Relaxed surfaces of Mg3Pd20Si6 (Fm-3m)

Miller indices refer to the conventional cell with roughly a = 11.9 Å. A slab's termination, or an adsorbate's site, needn't be the most stable one. Unless it was free, the lattice is the bulk crystal's, which may come from another functional.

A (111) slab (6 Mg, 40 Pd and 12 Si atoms), relaxed in r2SCAN:
58
Lattice="8.5272 0 0 -4.2636 7.3848 0 0 0 26.5795" pbc="T T F"
Pd -2.101 3.71 7.323
Pd 2.101 3.71 7.323
Pd 0 7.349 7.323
Pd 1.491 0.861 7.492
Pd 7.036 0.861 7.492
Pd 4.264 5.663 7.492
Si 0 2.684 7.833
Si -1.939 6.043 7.833
Si 1.939 6.043 7.833
Mg 4.264 2.462 8.346
Pd 0 4.923 8.754
Mg 0 0 9.788
Pd 2.896 0.003 9.808
Pd 5.631 0.003 9.808
Pd 1.451 2.507 9.808
Pd 7.077 2.507 9.808
Pd 2.818 4.875 9.808
Pd 5.709 4.875 9.808
Pd 4.264 2.462 10.931
Mg 0 4.923 11.488
Si 2.297 1.326 11.701
Si 6.23 1.326 11.701
Si 4.264 4.732 11.701
Pd 0 1.693 12.173
Pd -2.797 6.538 12.173
Pd 2.797 6.538 12.173
Pd 4.264 0.08 12.46
Pd 2.201 3.652 12.46
Pd 6.326 3.652 12.46
Pd 2.201 1.271 14.119
Pd 6.326 1.271 14.119
Pd 4.264 4.843 14.119
Pd 0 3.23 14.407
Pd -1.467 5.77 14.407
Pd 1.467 5.77 14.407
Si 4.264 0.191 14.878
Si 2.297 3.597 14.878
Si 6.23 3.597 14.878
Mg 0 0 15.092
Pd 4.264 2.462 15.649
Pd 2.818 0.048 16.772
Pd 5.709 0.048 16.772
Pd 1.451 2.416 16.772
Pd 7.077 2.416 16.772
Mg 0 4.923 16.791
Pd 2.896 4.92 16.772
Pd 5.631 4.92 16.772
Pd 0 0 17.826
Mg 4.264 2.462 18.234
Si 0 2.239 18.746
Si -2.325 6.265 18.746
Si 2.325 6.265 18.746
Pd -1.491 4.062 19.088
Pd 1.491 4.062 19.088
Pd 0 6.645 19.088
Pd 2.101 1.213 19.257
Pd 6.426 1.213 19.257
Pd 4.264 4.959 19.257

A (111) slab (6 Mg, 40 Pd and 12 Si atoms), relaxed in HSE06+D4 with the first 40 atoms held:
58
Lattice="8.5272 0 0 -4.2636 7.3848 0 0 0 26.5795" pbc="T T F"
Pd -2.101 3.71 6.073
Pd 2.101 3.71 6.073
Pd 0 7.349 6.073
Pd 1.491 0.861 6.242
Pd 7.036 0.861 6.242
Pd 4.264 5.663 6.242
Si 0 2.684 6.583
Si -1.939 6.043 6.583
Si 1.939 6.043 6.583
Mg 4.264 2.462 7.096
Pd 0 4.923 7.504
Mg 0 0 8.538
Pd 2.896 0.003 8.558
Pd 5.631 0.003 8.558
Pd 1.451 2.507 8.558
Pd 7.077 2.507 8.558
Pd 2.818 4.875 8.558
Pd 5.709 4.875 8.558
Pd 4.264 2.462 9.681
Mg 0 4.923 10.238
Si 2.297 1.326 10.451
Si 6.23 1.326 10.451
Si 4.264 4.732 10.451
Pd 0 1.693 10.923
Pd -2.797 6.538 10.923
Pd 2.797 6.538 10.923
Pd 4.264 0.08 11.21
Pd 2.201 3.652 11.21
Pd 6.326 3.652 11.21
Pd 2.201 1.271 12.869
Pd 6.326 1.271 12.869
Pd 4.264 4.843 12.869
Pd 0 3.23 13.157
Pd -1.467 5.77 13.157
Pd 1.467 5.77 13.157
Si 4.264 0.191 13.628
Si 2.297 3.597 13.628
Si 6.23 3.597 13.628
Mg 0 0 13.842
Pd 4.264 2.462 14.399
Pd 2.823 0.052 15.507
Pd 5.704 0.052 15.507
Pd 1.456 2.419 15.507
Pd 7.071 2.419 15.507
Mg 0 4.923 15.504
Pd 2.897 4.914 15.507
Pd 5.63 4.914 15.507
Pd 0 0 16.52
Mg 4.264 2.462 16.945
Si 0 2.258 17.396
Si -2.309 6.256 17.396
Si 2.309 6.256 17.396
Pd -1.469 4.075 17.854
Pd 1.469 4.075 17.854
Pd 0 6.62 17.854
Pd 2.071 1.196 17.999
Pd 6.456 1.196 17.999
Pd 4.264 4.993 17.999

A (111) slab with H added as an adsorbate (1 H, 6 Mg, 40 Pd and 12 Si atoms), relaxed in HSE06+D4 with the first 40 atoms held:
59
Lattice="8.5272 0 0 -4.2636 7.3848 0 0 0 26.5795" pbc="T T F"
Pd -2.101 3.71 6.073
Pd 2.101 3.71 6.073
Pd 0 7.349 6.073
Pd 1.491 0.861 6.242
Pd 7.036 0.861 6.242
Pd 4.264 5.663 6.242
Si 0 2.684 6.583
Si -1.939 6.043 6.583
Si 1.939 6.043 6.583
Mg 4.264 2.462 7.096
Pd 0 4.923 7.504
Mg 0 0 8.538
Pd 2.896 0.003 8.558
Pd 5.631 0.003 8.558
Pd 1.451 2.507 8.558
Pd 7.077 2.507 8.558
Pd 2.818 4.875 8.558
Pd 5.709 4.875 8.558
Pd 4.264 2.462 9.681
Mg 0 4.923 10.238
Si 2.297 1.326 10.451
Si 6.23 1.326 10.451
Si 4.264 4.732 10.451
Pd 0 1.693 10.923
Pd -2.797 6.538 10.923
Pd 2.797 6.538 10.923
Pd 4.264 0.08 11.21
Pd 2.201 3.652 11.21
Pd 6.326 3.652 11.21
Pd 2.201 1.271 12.869
Pd 6.326 1.271 12.869
Pd 4.264 4.843 12.869
Pd 0 3.23 13.157
Pd -1.467 5.77 13.157
Pd 1.467 5.77 13.157
Si 4.264 0.191 13.628
Si 2.297 3.597 13.628
Si 6.23 3.597 13.628
Mg 0 0 13.842
Pd 4.264 2.462 14.399
Pd 2.83 0.052 15.508
Pd 5.697 0.052 15.508
Pd 1.46 2.425 15.508
Pd 7.067 2.425 15.508
Mg 0 4.923 15.488
Pd 2.893 4.908 15.508
Pd 5.634 4.908 15.508
Pd 0 0 16.515
Mg 4.264 2.462 16.943
Si 0 2.24 17.391
Si -2.324 6.265 17.391
Si 2.324 6.265 17.391
Pd -1.422 4.102 17.891
Pd 1.422 4.102 17.891
Pd 0 6.565 17.891
Pd 2.088 1.206 17.972
Pd 6.439 1.206 17.972
Pd 4.264 4.973 17.972
H 0 4.923 18.708
